Relaxed structures from a DFT study of randomly placed interstitial H atoms in Al (Fm-3m); 5.8 per 100 lattice sites

They can include metastable forms, forms that only their symmetry keeps from distorting, and reference structures, such as a clean host or a free molecule. Many lattices were held, and may come from another functional. Learned potentials proposed many of the starting structures, and made any amorphous part.

A periodic cell (208 Al and 12 H atoms), relaxed in PBEsol with the lattice free:
220
Lattice="4.0355 -10.0441 10.0696 4.0607 -8.1071 -12.1657 14.122 6.0294 0.0037" pbc="T T T"
Al 6.097 -8.096 -10.155
Al 12.162 -6.041 -10.163
Al 8.101 -6.078 -10.124
Al 14.249 -4.156 -10.065
Al 10.115 -4.063 -10.124
Al 18.213 -4.058 -10.138
Al 16.158 -2.084 -10.139
Al 6.11 -10.087 -8.149
Al 4.073 -8.082 -8.123
Al 8.099 -8.085 -8.122
Al 12.178 -8.01 -8.141
Al 6.075 -6.063 -8.121
Al 10.148 -6.09 -8.095
Al 14.197 -6.086 -8.097
Al 18.226 -6.096 -8.085
Al 12.143 -4.068 -8.117
Al 16.221 -4.06 -8.07
Al 14.145 -2.065 -8.122
Al 16.158 -0.047 -8.125
Al 8.167 -4.133 -8.037
H 9.144 -11.094 -7.123
H 11.076 -9.153 -7.099
Al 6.178 -12.044 -6.187
Al 18.082 -8.154 -6.185
Al 6.041 -8.066 -6.101
Al 14.145 -8.103 -6.09
Al 8.065 -6.077 -6.074
Al 12.135 -6.085 -6.087
Al 16.176 -6.087 -6.089
Al 4.048 -6.049 -6.114
Al 10.135 -4.071 -6.063
Al 14.153 -4.064 -6.101
Al 18.207 -4.074 -6.081
Al 6.056 -4.036 -6.105
Al 12.129 -2.06 -6.087
Al 8.064 -2.049 -6.084
Al 16.176 -2.039 -6.109
Al 14.149 -0.03 -6.101
Al 10.176 -12.184 -6.017
Al 12.192 -10.177 -6.001
Al 8.043 -10.004 -6.047
Al 10.034 -8.03 -6.024
H 19.168 -7.07 -5.108
Al 10.106 -14.168 -4.075
Al 8.093 -12.123 -4.114
Al 16.183 -12.125 -4.105
Al 6.039 -10.103 -4.065
Al 10.108 -10.111 -4.101
Al 14.181 -10.107 -4.058
Al 18.171 -10.073 -4.105
Al 4.04 -8.07 -4.085
Al 12.121 -8.089 -4.091
Al 16.162 -8.086 -4.087
Al 6.044 -6.077 -4.106
Al 10.095 -6.083 -4.066
Al 14.142 -6.073 -4.078
Al 8.077 -4.057 -4.113
Al 12.129 -4.064 -4.064
Al 4.052 -4.028 -4.071
Al 16.15 -4.039 -4.086
Al 6.049 -2.033 -4.053
Al 14.164 -2.026 -4.125
Al 12.135 -0.006 -4.084
Al 16.169 -0.007 -4.088
Al 14.137 1.988 -4.058
Al 12.159 -12.15 -4.031
Al 8.037 -8.08 -4.043
Al 20.263 -8.142 -4.03
Al 18.105 -6.008 -4.008
Al 10.111 -2.061 -4.046
Al 8.085 -0.077 -4.019
Al 16.08 -14.173 -2.182
Al 18.258 -12.056 -2.16
Al 12.211 -1.99 -2.162
Al 10.114 -16.179 -2.106
Al 8.1 -14.146 -2.085
Al 12.133 -14.138 -2.058
Al 6.072 -12.136 -2.096
Al 10.12 -12.131 -2.073
Al 14.19 -12.109 -2.079
Al 8.093 -10.133 -2.099
Al 12.137 -10.068 -2.086
Al 16.186 -10.106 -2.064
Al 20.224 -10.114 -2.076
Al 6.02 -8.084 -2.057
Al 10.094 -8.115 -2.091
Al 14.139 -8.075 -2.066
Al 18.185 -8.088 -2.073
Al 8.042 -6.111 -2.083
Al 12.113 -6.063 -2.052
Al 4.04 -6.02 -2.077
Al 6.134 -4.109 -2.125
Al 10.029 -4.127 -2.105
Al 14.168 -4.048 -2.092
Al 3.982 -1.957 -2.107
Al 16.138 -2.021 -2.084
Al 14.17 0.002 -2.088
Al 16.151 -6.069 -2.046
Al 2.037 -4.022 -2.044
Al 18.151 -4.031 -2.03
Al 8.085 -2.046 -2.015
Al 6.053 -0.026 -2.03
Al 10.118 -0.036 -2.013
Al 12.112 1.988 -2.012
Al 14.127 3.979 -2.002
H 17.179 -13.134 -1.071
H 5.077 -3.019 -1.026
H 11.1 -3.035 -1.014
Al 8.078 -16.157 -0.075
Al 10.054 -14.196 -0.122
Al 8.109 -12.138 -0.063
Al 12.201 -12.028 -0.124
Al 6.109 -10.164 -0.118
Al 10.09 -10.122 -0.078
Al 18.18 -10.113 -0.063
Al 8.023 -8.111 -0.084
Al 16.175 -8.101 -0.051
Al 20.194 -8.09 -0.059
Al 3.962 -7.991 -0.109
Al 10.019 -6.133 -0.113
Al 14.179 -6.097 -0.063
Al 6.05 -6.049 -0.057
Al 12.304 -4.053 -0.063
Al 14.177 -2.041 -0.053
Al 12.194 -0.105 -0.1
Al 10.024 2.091 -0.083
Al 16.094 -12.038 0.018
Al 14.134 -10.043 -0.041
Al 12.101 -8.061 -0.035
Al 18.173 -6.07 -0.04
Al 3.961 -4.095 0.025
Al 16.159 -4.055 -0.029
Al 8.086 -4.031 -0.027
Al 2.018 -2.026 -0.021
Al 4.044 -0.02 -0.004
Al 16.102 -0.011 -0.026
Al 8.086 0.06 0.003
Al 6.027 2.008 -0.012
Al 14.109 1.991 -0.006
Al 12.098 4.01 0.008
Al 14.122 6.015 -0.003
Al 6.142 -1.932 0.064
Al 10.019 -1.943 0.072
H 11.119 -13.095 0.965
H 5.039 -9.064 0.991
H 11.096 -5.036 0.976
H 11.129 1.016 0.98
Al 10.007 -8.128 1.894
Al 8.093 -14.096 1.953
Al 6.042 -12.081 1.964
Al 14.107 -12.102 1.994
Al 10.016 -12.011 2.034
Al 8.018 -10.069 1.962
Al 12.087 -10.08 1.972
Al 16.16 -10.081 1.999
Al 14.139 -8.121 2
Al 18.173 -8.08 1.965
Al 6.155 -7.954 2.019
Al 4.032 -6.069 1.955
Al 12.295 -6.075 1.982
Al 16.117 -6.117 1.974
Al 8.114 -5.993 1.986
Al 1.966 -4.045 2.007
Al 6.043 -4.036 1.956
Al 14.152 -4.047 1.982
Al 4.005 -2.023 1.959
Al 12.097 -2.041 1.976
Al 16.162 -2.049 2.004
Al 14.111 -0.039 2.006
Al 6.074 0.082 2.019
Al 18.073 -4.12 2.064
Al 10.013 -3.939 2.083
Al 8.063 -1.964 2.055
Al 10.05 -0.021 2.088
Al 12.223 2.052 2.106
H 11.085 -7.039 2.98
Al 6.003 -1.976 3.832
Al 4.128 -7.968 3.934
Al 3.985 -4.091 3.919
Al 6.064 -14.089 3.97
Al 8.045 -12.059 4.004
Al 14.145 -10.12 4.019
Al 6.031 -10.039 3.985
Al 10.077 -10.04 4.012
Al 16.155 -8.069 4.007
Al 8.098 -8.015 4.006
Al 14.119 -6.102 4.048
Al 18.146 -6.07 4.015
Al 6.08 -5.971 4.031
Al 12.094 -4.056 3.999
Al 16.048 -4.132 3.979
Al 14.106 -2.061 3.993
Al 12.083 -0.018 4.008
Al 16.117 -0.046 4.03
Al 12.17 -8.157 4.085
Al 10.006 -5.947 4.076
Al 8.015 -3.954 4.074
Al 10.059 -2 4.091
H 17.159 -3.023 4.995
Al 6.053 -12.087 5.996
Al 8.06 -10.024 5.993
Al 10.091 -8.051 6.012
Al 6.043 -8.036 6.013
Al 12.095 -6.05 6.022
Al 4.023 -6.026 6.027
Al 16.154 -6.044 6.043
Al 14.121 -4.022 6.03
Al 12.083 -2.036 6.041
Al 14.154 -8.078 6.056
Al 8.064 -6.049 6.08
Al 18.224 -4.096 6.082
Al 10.092 -4.032 6.091
Al 16.064 -1.941 6.096
Al 6.057 -10.051 8.048
Al 4.049 -8.061 8.032
Al 12.084 -8.065 7.998
Al 10.067 -6.048 8.039
Al 14.121 -6.002 8.029
Al 16.169 -4.009 8.025
Al 8.068 -8.059 8.051

A periodic cell (208 Al and 12 H atoms), relaxed in PBEsol with the lattice free:
220
Lattice="4.0497 -8.0662 -12.0957 -12.1121 4.0504 -8.0629 8.076 12.1162 -4.051" pbc="T T T"
Al -2.06 3.999 -22.091
Al 0.077 6.144 -22.117
Al -6.063 -2.001 -20.154
Al -4.124 0.085 -20.239
Al -2.018 1.995 -20.161
Al -4.048 4.031 -20.16
Al 0.011 4.061 -20.176
Al -1.992 6.064 -20.169
Al 2.031 6.078 -20.165
Al 0.013 8.117 -20.153
H -3.037 -0.984 -19.163
Al -8.089 -2.024 -18.161
Al -4.006 2.024 -18.181
Al 0.036 2.035 -18.177
Al 3.987 1.98 -18.244
Al -2.012 4.037 -18.183
Al 2.033 4.05 -18.156
Al 6.144 4.141 -18.242
Al 4.022 6.009 -18.234
Al -4.006 6.054 -18.158
Al 0.033 6.081 -18.154
Al -1.985 8.082 -18.153
Al 2.045 8.113 -18.162
Al -6.057 -4.022 -18.136
Al -4.117 -2.06 -18.083
Al -6.063 0.014 -18.147
Al -1.94 0.09 -18.088
Al 0.017 10.118 -18.14
H 5.063 3.063 -17.153
H 5.111 7.1 -17.159
Al 0.028 -3.974 -16.163
Al -2.019 -1.976 -16.201
Al -8.111 -0.064 -16.155
Al -4.058 0.007 -16.163
Al -5.952 2.11 -16.202
Al 2.075 2.07 -16.158
Al -0.037 4.014 -16.229
Al -6.021 6.047 -16.157
Al 2.097 6.178 -16.202
Al -3.991 8.07 -16.17
Al -4.034 -4.044 -16.119
Al -6.077 -2.005 -16.105
Al 2.029 -1.974 -16.13
Al 4.035 0.019 -16.125
Al 0.034 0.06 -16.117
Al -2.009 2.038 -16.112
Al 6.15 1.956 -16.092
Al -3.983 4.06 -16.139
Al 8.086 4.066 -16.121
Al 3.997 4.152 -16.074
Al 6.141 5.997 -16.06
Al -1.979 6.062 -16.139
Al 0.014 8.093 -16.126
Al 4.009 8.178 -16.073
Al -2.002 10.108 -16.148
Al 2.013 10.104 -16.108
H -7.041 1.049 -15.116
H 1.016 5.097 -15.121
Al -1.954 -3.927 -14.235
Al -2.085 -0.042 -14.19
Al 0.098 2.117 -14.188
Al -5.969 8.018 -14.191
Al 0.017 -5.99 -14.109
Al 2.018 -4.001 -14.103
Al -4.031 -2.044 -14.125
Al 4.022 -2.004 -14.107
Al 0.023 -1.934 -14.141
Al -10.067 0.016 -14.094
Al 2.031 0.037 -14.1
Al 6.074 -0.024 -14.118
Al -4.029 2.024 -14.111
Al 4.083 2.008 -14.133
Al 8.123 1.999 -14.107
Al -6.041 4.048 -14.112
Al -1.99 4.04 -14.115
Al 6.052 3.989 -14.104
Al 10.106 4.034 -14.127
Al -4.001 6.042 -14.129
Al 4.043 6.101 -14.103
Al -2.04 8.099 -14.118
Al 1.999 8.088 -14.087
Al 6.071 8.081 -14.141
Al -4.043 10.085 -14.148
Al 0.005 10.096 -14.111
Al 4.023 10.111 -14.097
Al -1.982 12.09 -14.132
Al -5.973 -0.057 -14.045
Al -8.124 2.117 -14.006
Al 2.119 4.021 -14.041
Al 8.03 5.963 -14.025
Al -0.07 6.146 -14.049
H -0.992 1.026 -13.097
Al 2.085 -6.115 -12.154
Al -0.071 -3.939 -12.184
Al -3.943 12.068 -12.187
Al 4.018 -4.039 -12.078
Al -2.031 -2 -12.133
Al 2.037 -2.027 -12.069
Al 6.028 -2.005 -12.102
Al -8.034 0.003 -12.09
Al -4.028 0.006 -12.096
Al 4.044 0.004 -12.093
Al -6.047 2.026 -12.101
Al 2.057 2.005 -12.101
Al 6.074 2 -12.104
Al 4.073 4.025 -12.08
Al 8.091 3.993 -12.079
Al -8.088 4.081 -12.062
Al -4.051 4.058 -12.099
Al 0.011 4.065 -12.131
Al 6.047 6.041 -12.094
Al 10.085 6.036 -12.113
Al -6.064 6.084 -12.105
Al -2.041 6.07 -12.084
Al 2.021 6.071 -12.101
Al 8.095 8.043 -12.133
Al -4.058 8.093 -12.109
Al -0.011 8.099 -12.077
Al 4.043 8.086 -12.105
Al -2.01 10.081 -12.11
Al 2.017 10.116 -12.095
Al 0.001 12.129 -12.112
Al -2.02 14.14 -12.115
Al -4.03 16.131 -12.123
Al 0.08 -0.058 -12.005
Al -10.039 1.964 -11.985
Al -2.077 2.099 -12.022
Al -5.983 10.183 -12.049
H 0.972 -5.043 -11.09
H -5.027 13.134 -11.101
Al -2.064 -0.056 -10.152
Al 0.074 2.091 -10.164
Al -6.044 0.013 -10.063
Al 6.079 0.02 -10.109
Al -4.039 2.025 -10.054
Al 4.056 2.023 -10.081
Al -10.112 4.039 -10.073
Al -6.052 4.036 -10.105
Al 6.079 4.023 -10.084
Al -2.016 4.058 -10.064
Al 2.04 4.062 -10.104
Al 4.047 6.035 -10.115
Al 8.097 6.049 -10.098
Al -8.094 6.055 -10.054
Al -4.036 6.073 -10.11
Al -0.003 6.061 -10.099
Al 6.073 8.043 -10.135
Al -6.08 8.086 -10.091
Al -2.033 8.077 -10.091
Al 2.022 8.1 -10.094
Al -4.032 10.113 -10.081
Al -0.028 10.116 -10.118
Al 4.045 10.112 -10.103
Al -2.036 12.135 -10.106
Al 2.015 12.161 -10.127
Al -0.011 14.155 -10.106
Al 2.075 -3.976 -10.019
Al 0.017 -2.039 -10.048
Al 4.076 -2.003 -10.048
Al 2.055 -0.007 -10.028
Al -8.048 2.024 -10.048
H -0.984 1.01 -9.066
Al 4.112 8.03 -8.187
Al 1.942 10.19 -8.164
Al -2.013 -2.018 -8.086
Al -4.016 0.023 -8.059
Al 4.089 0.011 -8.06
Al -6.056 2.045 -8.062
Al 2.031 2.054 -8.091
Al 0.006 4.039 -8.085
Al -8.08 4.055 -8.058
Al -4.039 4.058 -8.067
Al 4.053 4.051 -8.072
Al -6.005 6.003 -8.148
Al 6.077 6.027 -8.084
Al -2.026 6.065 -8.079
Al 2.001 6.079 -8.105
Al -4.056 8.075 -8.083
Al -0.012 8.069 -8.106
Al 8.082 8.066 -8.081
Al -2.044 10.098 -8.108
Al 6.057 10.093 -8.094
Al -0.028 12.127 -8.111
Al 4.052 12.141 -8.117
Al 2.078 -2.02 -7.993
Al 0.096 -0.079 -7.979
Al -2.073 2.088 -7.993
H 3.025 9.098 -7.115
Al -0.048 -2.118 -6.089
Al -1.992 0.005 -6.059
Al 2.105 0.111 -6.076
Al 0.001 2.026 -6.062
Al 4.074 2.063 -6.055
Al -6.075 4.068 -6.071
Al 2.022 4.051 -6.062
Al -0.025 6.046 -6.066
Al -4.049 6.085 -6.073
Al 3.961 6.143 -6.143
Al -2.038 8.071 -6.069
Al 6.045 8.081 -6.072
Al 8.06 10.089 -6.072
Al 6.038 12.148 -6.09
Al -4.054 2.053 -6.035
Al -2.023 4.078 -6.041
Al 1.917 8.04 -6.011
Al 4.069 10.183 -6.033
H 5.042 5.043 -5.061
H 1.005 -1.008 -5.007
Al -6.051 2.062 -4.058
Al 4.071 8.06 -4.064
Al 6.01 10.166 -4.105
Al -0.084 0.079 -3.977
Al 1.982 2.01 -4.026
Al -2.042 2.068 -4.043
Al 3.956 3.969 -3.973
Al -0.015 4.05 -4.045
Al 2.008 6.04 -4.041
Al 4.009 6.045 -2.057
Al -0.007 2.038 -2.018
Al 1.95 4.038 -2.016

A periodic cell (208 Al and 12 H atoms), relaxed in PBEsol with the lattice free:
220
Lattice="0.0068 8.088 12.0942 0.0143 -12.12 8.0548 16.1336 -0.009 0.0151" pbc="T T T"
Al 8.08 -0.006 0.012
H 13.154 -1.022 0.995
Al 0.07 -2.102 1.923
Al 10.164 -0.105 1.936
Al 4.015 -2.044 1.997
Al 2.023 -0.011 2.006
Al 6.054 -0.009 2.029
Al 14.116 0.204 2.032
Al 12.05 -2.128 2.075
Al 8.047 -2.027 2.05
H 15.095 -1.025 2.991
H 9.088 1.052 2.964
Al 2.008 -6.069 4.041
Al 14.119 -6.063 4.047
Al 3.993 -4.078 4.041
Al 16.095 -4.03 4.01
Al 5.945 -2.119 3.964
Al 1.995 -1.995 3.997
Al 4.043 -0.008 4.033
Al 8.051 -0.009 4.042
Al 12.099 -0.018 4.01
Al 2.056 2.037 4.044
Al 6.054 2.009 4.038
Al 10.062 -6.076 4.057
Al 12.064 -4.101 4.076
Al 8.05 -4.031 4.051
Al 14.02 -2.106 4.09
Al 10.048 -2.027 4.062
Al 0.08 0.076 4.091
Al 10.159 2.047 4.109
Al 14.138 2.045 4.066
H 6.991 -1.065 5.105
Al 2.029 -8.069 6.039
Al 0.012 -6.053 6.041
Al 4.103 -6.084 6.016
Al 8.05 -6.043 6.041
Al 1.924 -3.956 5.963
Al 4.033 -2.022 6.047
Al 16.105 -2.005 6.029
Al 10.068 -0.011 6.041
Al 14.122 -0.019 6.029
Al 10.13 3.976 6.049
Al 6.062 -8.056 6.073
Al 10.057 -8.075 6.052
Al 14.129 -8.063 6.053
Al 12.099 -6.079 6.086
Al 10.09 -4.069 6.078
Al 14.112 -4.074 6.08
Al 6.038 -4.025 6.059
Al 12.068 -2.031 6.065
Al 2.054 0.006 6.062
Al 5.954 0.086 6.142
Al 0.028 2.047 6.06
Al 8.058 2.013 6.053
Al 12.135 1.966 6.073
Al 4.029 2.051 6.06
Al 6.067 4.038 6.05
Al 8.141 -2.107 6.154
H 3.006 -5.011 7.068
Al 6.018 -10.098 8.023
Al 14.141 -10.045 8.05
Al 0.021 -8.093 8.041
Al 8.042 -8.037 8.045
Al 2.025 -2.03 8.048
Al 0.022 0.002 8.032
Al 14.147 2.001 8.05
Al 12.102 3.987 8.046
Al 12.104 -11.905 8.076
Al 2.024 -10.111 8.06
Al 10.041 -10.064 8.079
Al 4.015 -8.071 8.05
Al 12.094 -8.081 8.086
Al 1.936 -6.116 8.128
Al 10.053 -6.067 8.053
Al 14.123 -6.078 8.098
Al 6.03 -6.034 8.069
Al 8.061 -4.065 8.095
Al 16.131 -4.056 8.073
Al 12.107 -4.025 8.066
Al 4.11 -3.941 8.134
Al 6.076 -1.986 8.076
Al 10.112 -2.025 8.099
Al 14.127 -2.031 8.059
Al 4.019 0.003 8.105
Al 8.073 0.006 8.06
Al 12.111 -0.017 8.064
Al 2.038 2.022 8.063
Al 6.031 2.032 8.104
Al 10.075 2.007 8.065
Al 0.041 4.041 8.058
Al 4.057 4.048 8.064
Al 8.004 3.979 8.153
Al 7.976 -10.017 9.977
Al 14.205 -8.15 10.039
Al 4.012 -6.052 10.042
Al 12.017 -6.019 9.99
Al 0.032 -2.013 10.034
Al 14.138 0.012 10.045
Al 0.037 2.004 10.045
Al 12.253 5.972 10.043
Al 0.069 -10.098 10.077
Al 4.048 -10.11 10.072
Al 12.081 -10.042 10.12
Al 2.027 -8.094 10.093
Al 6.017 -8.062 10.05
Al 10.078 -8.081 10.102
Al 8.061 -6.072 10.089
Al 16.108 -6.066 10.132
Al 2.01 -4.033 10.057
Al 6.08 -4.027 10.095
Al 10.06 -4.038 10.062
Al 14.121 -4.049 10.113
Al 4.054 -1.994 10.106
Al 8.095 -2.004 10.076
Al 12.135 -2.031 10.096
Al 2.031 -0.002 10.076
Al 6.069 0.006 10.087
Al 10.114 0.003 10.081
Al 4.053 2.011 10.093
Al 8.078 2.003 10.101
Al 12.116 2.008 10.073
Al 2.085 4.011 10.064
Al 6.047 4.04 10.121
Al 10.112 4.041 10.077
Al 14.182 3.974 10.051
Al 0.141 5.954 10.121
Al 8.11 6.036 10.11
Al 4.073 6.071 10.079
H 13.142 -7.017 11.098
H 11.176 7.057 11.108
Al 6.035 -6.089 12.033
Al 4.026 -4.065 12.026
Al 12.037 -4.128 12.036
Al 14.207 -1.951 12.034
Al 14.233 5.968 12.021
Al 0.017 -8.068 12.096
Al 4.052 -8.079 12.083
Al 8.076 -8.108 12.096
Al 2.025 -6.057 12.084
Al 10.072 -6.096 12.107
Al 0.039 -3.989 12.11
Al 8.094 -4.018 12.081
Al 2.037 -1.996 12.092
Al 6.102 -2.02 12.071
Al 10.142 -2.02 12.086
Al 4.052 -0.009 12.112
Al 8.101 0.021 12.073
Al 12.127 -0.006 12.101
Al 16.141 0.03 12.066
Al 2.05 2.027 12.071
Al 6.057 1.994 12.105
Al 10.11 2.03 12.091
Al 14.128 2.003 12.09
Al 0.056 3.962 12.072
Al 4.058 4.032 12.101
Al 8.06 4.003 12.114
Al 12.132 4.037 12.089
Al 2.081 6.029 12.088
Al 6.077 6.069 12.109
Al 4.048 8.081 12.096
Al 16.134 8.053 12.118
Al 12.093 -8.114 12.17
Al 14.217 -5.966 12.216
Al 10.053 5.953 12.157
H 13.128 -3.038 13.111
Al 8.007 -5.999 14.023
Al 5.995 -4.118 13.998
Al 4.134 -2.097 14.015
Al 8.156 -1.947 14.031
Al 1.951 0.086 14.036
Al 2.044 -8.069 14.108
Al 14.144 -8.094 14.096
Al 0.081 -6.051 14.144
Al 4.043 -6.078 14.085
Al 12.104 -6.057 14.112
Al 2.07 -4.015 14.092
Al 10.105 -4.038 14.122
Al 0.028 -1.98 14.097
Al 6.063 -0.021 14.116
Al 14.126 -0.006 14.116
Al 10.098 0.052 14.106
Al 4.04 2.001 14.113
Al 8.064 2.012 14.113
Al 12.114 2.026 14.115
Al 16.115 2.026 14.12
Al 2.039 4.001 14.106
Al 6.045 4.012 14.092
Al 10.06 3.993 14.15
Al 14.119 4.042 14.1
Al 14.226 -4.076 14.239
Al 12.051 -1.95 14.195
H 9.078 -7.028 15.148
H 7.064 -3.034 15.1
H 3.048 -1.009 15.085
Al 14.122 -6.169 16.066
Al 6.086 -6.06 16.11
Al 2.077 -6.046 16.131
Al 0.104 -4.002 16.098
Al 4.067 -4.023 16.109
Al 10.048 -1.988 16.124
Al 14.138 -2.014 16.147
Al 0.02 0.004 16.124
Al 8.057 -0.001 16.123
Al 12.098 0.043 16.148
Al 6.085 2.046 16.111
Al 10.226 -5.994 16.231
Al 8.139 -4.127 16.168
Al 12.155 -4.012 16.154
Al 1.988 -2.054 16.191
Al 5.981 -1.945 16.182
Al 4.104 0.089 16.176
H 15.154 -5.072 17.22
Al 6.075 -4.037 18.123
Al 10.055 -3.938 18.129
Al 4.016 -2.002 18.142
Al 8.036 -2.002 18.128
Al 12.076 -1.949 18.123
Al 2.038 -4.059 18.166
Al 14.057 -3.958 18.233
Al 16.135 -2.038 18.169
